Relaxed structures from a DFT study of these cases:
- the reaction Zn* + Cl* + CH4(g) → Zn(CH3)* + HCl(g) at a top Zn atom (originally bonded to 4 Cl) on δ-ZnCl2(100)
- the reaction Zn(CH3)* + Cl* → Zn vacancy + ZnCl(CH3)(g) at a top Zn atom (originally bonded to 4 Cl) on δ-ZnCl2(100)
- the reaction Zn* + 2 Cl* → Zn vacancy + ZnCl2(g) at a top Zn atom (originally bonded to 4 Cl) on δ-ZnCl2(100)
- the reaction Zn* + 2 Cl* + CH4(g) → Zn vacancy + ZnCl(CH3)(g) + HCl(g) at a top Zn atom (originally bonded to 4 Cl) on δ-ZnCl2(100)
- the vacancy left by removing a top Zn atom (originally bonded to 4 Cl) and 2 Cl on δ-ZnCl2(100)
- the etch reaction ZnCl2(s) + CH4(g) → ZnCl(CH3)(g) + HCl(g) of bulk ZnCl2 (Pna21)
- a top Zn atom (originally bonded to 4 Cl) carrying 1 CH3 (the surface has 1 Cl fewer) on δ-ZnCl2(100)

They can include metastable forms and reference structures, such as a clean host or a free molecule. Learned potentials proposed many of the starting structures, and made any amorphous part.

A slab (1 C, 47 Cl, 3 H and 24 Zn atoms), relaxed in r2SCAN+rVV10 with the first 25 atoms held:
75
Lattice="14.2558 0 0 6.3256 12.7756 0 0 0 30" pbc="T T F"
Cl 6.195 4.799 6
Cl 2.006 2.344 6.452
Cl 12.91 4.214 7.251
Cl 17.442 6.959 7.283
Cl 15.6 10.086 7.442
Zn 5.166 5.854 7.519
Cl 10.482 6.869 7.508
Cl 8.412 10.094 7.647
Cl 7.174 0.684 7.755
Zn 14.795 3.113 7.762
Cl 14.066 0.387 8.644
Zn 17.054 8.763 8.643
Zn 15.07 12.024 8.582
Zn 12.102 5.801 8.713
Zn 9.831 8.683 8.748
Cl 10.554 0.621 8.873
Cl 4.771 3.65 9.021
Cl 8.427 3.988 9.052
Cl 6.236 7.026 9.148
Cl 18.858 10.069 9.106
Zn 7.963 11.846 9.054
Zn 6.776 2.445 9.185
Cl 13.71 7.322 9.242
Cl 11.514 10.148 9.256
Cl 3.399 0.429 9.473
Zn 18.572 12.205 9.766
Cl 15.349 3.513 9.911
Zn 3.108 2.536 10.234
Zn 7.908 5.891 10.193
Zn 13.254 9.26 10.389
Cl 11.511 4.53 10.521
Cl 16.62 7.693 10.638
Cl 14.676 11.069 10.598
Cl 9.353 7.585 10.699
Cl 7.482 10.67 10.942
Cl 6.323 1.32 11.108
Cl 18.693 12.62 12.005
Cl 7.136 5.164 12.216
Cl 5.497 8.426 12.311
Cl 9.364 2.236 12.42
Cl 3.562 3.035 12.421
Cl 14.59 5.546 12.393
Cl 10.741 11.751 12.483
Zn 12.41 4.971 12.555
Zn 17.514 8.209 12.649
Cl 13.446 8.809 12.601
Zn 8.553 11.382 12.798
Zn 7.258 1.706 13.139
Cl 1.108 0.457 13.476
Cl 16.478 10.03 13.511
Cl 11.013 6.43 13.616
Cl 12.627 3.117 13.855
Zn 18.077 11.565 13.945
Zn 2.707 1.903 14.204
Cl 17.492 6.557 14.227
Cl 8.57 9.561 14.19
Zn 10.532 2.41 14.343
Zn 6.46 8.704 14.323
Cl 13.727 12.533 14.29
Zn 7.599 4.902 14.445
H 11.275 9.54 14.355
Zn 15.485 5.508 14.466
Zn 12.507 7.889 14.515
Cl 6.24 3.069 14.655
Zn 11.578 11.744 14.668
Cl 10.879 0.396 15.346
C 11.808 9.793 15.277
H 12.895 9.89 15.297
Cl 5.333 10.465 15.283
Cl 15.938 3.527 15.483
Cl 9.444 4.058 15.527
Cl 6.824 6.773 15.516
Cl 3.979 0.636 15.629
Cl 14.047 6.767 15.763
H 11.306 9.559 16.208

A slab (1 C, 47 Cl, 3 H and 24 Zn atoms), relaxed in r2SCAN+rVV10 with the first 25 atoms held:
75
Lattice="14.2558 0 0 6.3256 12.7756 0 0 0 30" pbc="T T F"
Cl 6.195 4.799 6
Cl 2.006 2.344 6.452
Cl 12.91 4.214 7.251
Cl 17.442 6.959 7.283
Cl 15.6 10.086 7.442
Zn 5.166 5.854 7.519
Cl 10.482 6.869 7.508
Cl 8.412 10.094 7.647
Cl 7.174 0.684 7.755
Zn 14.795 3.113 7.762
Cl 14.066 0.387 8.644
Zn 17.054 8.763 8.643
Zn 15.07 12.024 8.582
Zn 12.102 5.801 8.713
Zn 9.831 8.683 8.748
Cl 10.554 0.621 8.873
Cl 4.771 3.65 9.021
Cl 8.427 3.988 9.052
Cl 6.236 7.026 9.148
Cl 18.858 10.069 9.106
Zn 7.963 11.846 9.054
Zn 6.776 2.445 9.185
Cl 13.71 7.322 9.242
Cl 11.514 10.148 9.256
Cl 3.399 0.429 9.473
Zn 18.572 12.205 9.767
Cl 15.328 3.502 9.913
Zn 3.1 2.545 10.227
Zn 7.907 5.892 10.192
Zn 13.245 9.261 10.401
Cl 11.498 4.581 10.548
Cl 16.632 7.695 10.639
Cl 14.671 11.078 10.593
Cl 9.346 7.584 10.7
Cl 7.499 10.63 10.919
Cl 6.287 1.314 11.122
Cl 18.748 12.634 11.997
Cl 7.116 5.111 12.187
Cl 5.535 8.398 12.308
Cl 9.434 2.177 12.359
Cl 3.542 3.18 12.381
Cl 14.605 5.581 12.375
Cl 10.904 11.352 12.445
Zn 12.411 5.073 12.571
Zn 17.552 8.209 12.64
Cl 13.541 8.875 12.626
Zn 8.683 11.281 12.723
Zn 7.374 1.565 13.099
Cl 1.259 0.442 13.28
Cl 16.54 10.048 13.482
Cl 11.049 6.565 13.62
Cl 12.658 3.177 13.815
Zn 18.133 11.575 13.936
H 4.341 0.934 14.095
Zn 2.675 2.016 14.162
Cl 17.504 6.569 14.234
Cl 8.589 9.551 14.227
Cl 13.858 12.364 14.195
Zn 10.585 2.414 14.29
Zn 6.494 8.692 14.322
Zn 7.618 4.871 14.399
Zn 15.469 5.582 14.46
Zn 12.548 8.046 14.48
Cl 6.359 2.946 14.623
Zn 11.669 11.788 14.65
C 4.115 0.576 15.111
H 3.171 0.066 15.294
Cl 10.943 0.423 15.326
Cl 5.366 10.463 15.282
Cl 9.504 4.089 15.442
Cl 15.906 3.559 15.475
Cl 6.809 6.719 15.48
Cl 14.048 6.835 15.741
Cl 11.817 9.765 15.757
H 4.491 1.198 15.914

A slab (1 C, 47 Cl, 3 H and 24 Zn atoms), relaxed in r2SCAN+rVV10 with the first 25 atoms held:
75
Lattice="14.2558 0 0 6.3256 12.7756 0 0 0 30" pbc="T T F"
Cl 6.195 4.799 6
Cl 2.006 2.344 6.452
Cl 12.91 4.214 7.251
Cl 17.442 6.959 7.283
Cl 15.6 10.086 7.442
Zn 5.166 5.854 7.519
Cl 10.482 6.869 7.508
Cl 8.412 10.094 7.647
Cl 7.174 0.684 7.755
Zn 14.795 3.113 7.762
Cl 14.066 0.387 8.644
Zn 17.054 8.763 8.643
Zn 15.07 12.024 8.582
Zn 12.102 5.801 8.713
Zn 9.831 8.683 8.748
Cl 10.554 0.621 8.873
Cl 4.771 3.65 9.021
Cl 8.427 3.988 9.052
Cl 6.236 7.026 9.148
Cl 18.858 10.069 9.106
Zn 7.963 11.846 9.054
Zn 6.776 2.445 9.185
Cl 13.71 7.322 9.242
Cl 11.514 10.148 9.256
Cl 3.399 0.429 9.473
Zn 18.568 12.201 9.768
Cl 15.36 3.563 9.913
Zn 3.109 2.53 10.241
Zn 7.903 5.888 10.199
Cl 11.515 4.403 10.436
Zn 13.273 9.273 10.368
Cl 16.612 7.666 10.623
Cl 14.746 11.024 10.597
Cl 9.39 7.551 10.694
Cl 7.513 10.658 10.934
Cl 6.313 1.304 11.086
Cl 18.628 12.491 12.027
Cl 7.149 5.148 12.212
Cl 5.559 8.421 12.283
Cl 9.353 2.175 12.397
Cl 3.5 2.984 12.436
Zn 12.282 4.701 12.509
Cl 14.404 5.732 12.48
Zn 17.606 8.13 12.604
Cl 12.989 9.192 12.642
Cl 10.716 11.849 12.569
Zn 8.571 11.325 12.831
Zn 7.241 1.59 13.147
Cl 1.065 0.366 13.524
Cl 11.117 6.308 13.631
Cl 16.452 9.824 13.559
Cl 12.638 2.917 13.79
Zn 13.09 7.379 13.892
Cl 3.409 6.302 13.988
Zn 18.028 11.413 13.968
Zn 2.733 1.755 14.215
Cl 8.62 9.469 14.158
Zn 10.5 2.256 14.329
Zn 6.525 8.637 14.319
Cl 13.737 12.444 14.258
Zn 7.616 4.823 14.441
Zn 15.661 5.41 14.47
Cl 6.247 3.018 14.627
Zn 11.571 11.533 14.766
H 11.341 9.032 15.155
Cl 5.319 10.348 15.284
Cl 10.857 0.267 15.352
Cl 15.851 3.42 15.438
Cl 9.489 3.97 15.484
Cl 6.845 6.698 15.507
Cl 4.024 0.647 15.656
Cl 14.365 6.917 15.662
C 11.74 9.859 15.751
H 12.796 9.681 15.974
H 11.193 9.866 16.695

A slab (1 C, 47 Cl, 3 H and 24 Zn atoms), relaxed in r2SCAN+rVV10 with the first 25 atoms held:
75
Lattice="14.2558 0 0 6.3256 12.7756 0 0 0 30" pbc="T T F"
Cl 6.195 4.799 6
Cl 2.006 2.344 6.452
Cl 12.91 4.214 7.251
Cl 17.442 6.959 7.283
Cl 15.6 10.086 7.442
Zn 5.166 5.854 7.519
Cl 10.482 6.869 7.508
Cl 8.412 10.094 7.647
Cl 7.174 0.684 7.755
Zn 14.795 3.113 7.762
Cl 14.066 0.387 8.644
Zn 17.054 8.763 8.643
Zn 15.07 12.024 8.582
Zn 12.102 5.801 8.713
Zn 9.831 8.683 8.748
Cl 10.554 0.621 8.873
Cl 4.771 3.65 9.021
Cl 8.427 3.988 9.052
Cl 6.236 7.026 9.148
Cl 18.858 10.069 9.106
Zn 7.963 11.846 9.054
Zn 6.776 2.445 9.185
Cl 13.71 7.322 9.242
Cl 11.514 10.148 9.256
Cl 3.399 0.429 9.473
Zn 18.573 12.206 9.778
Cl 15.339 3.509 9.914
Zn 3.106 2.551 10.238
Zn 7.897 5.886 10.203
Zn 13.276 9.254 10.367
Cl 11.494 4.561 10.533
Cl 16.595 7.73 10.642
Cl 14.659 11.089 10.596
Cl 9.354 7.574 10.693
Cl 7.663 10.695 11
Cl 6.266 1.308 11.118
H 10.476 11.836 11.468
Cl 18.719 12.651 12.004
H 10.725 10.177 12.085
Cl 7.072 5.158 12.195
Cl 5.482 8.51 12.287
C 10.827 11.238 12.315
H 11.905 11.443 12.25
Cl 9.305 2.204 12.418
Cl 3.59 3.126 12.394
Cl 14.549 5.602 12.369
Zn 12.364 5.063 12.576
Zn 17.511 8.27 12.645
Cl 13.452 8.909 12.609
Zn 8.831 11.392 12.906
Zn 7.218 1.669 13.173
Cl 1.249 0.481 13.266
Cl 16.463 10.088 13.491
Cl 10.999 6.565 13.606
Cl 12.575 3.18 13.836
Zn 18.053 11.623 13.947
Zn 2.67 2.008 14.162
Cl 17.466 6.605 14.204
Cl 13.544 12.448 14.232
Zn 10.484 2.464 14.329
Zn 6.422 8.774 14.315
Cl 8.543 9.56 14.259
Zn 11.313 11.704 14.272
Zn 7.531 4.942 14.433
Zn 15.431 5.615 14.451
Zn 12.475 8.06 14.484
Cl 6.235 3.064 14.678
Cl 10.808 0.447 15.326
Cl 5.302 10.534 15.287
Cl 15.878 3.593 15.434
Cl 3.94 0.612 15.469
Cl 9.423 4.151 15.47
Cl 6.714 6.799 15.478
Cl 11.669 9.831 15.629
Cl 14.01 6.892 15.722

A molecule (1 C, 1 Cl, 3 H and 1 Zn atoms), relaxed in r2SCAN+rVV10:
6
pbc="F F F"
Zn -0.941 0.095 -0.577
Cl -2.703 0.272 -1.667
C 0.67 -0.067 0.413
H 1.51 0.324 -0.162
H 0.598 0.49 1.347
H 0.866 -1.114 0.647
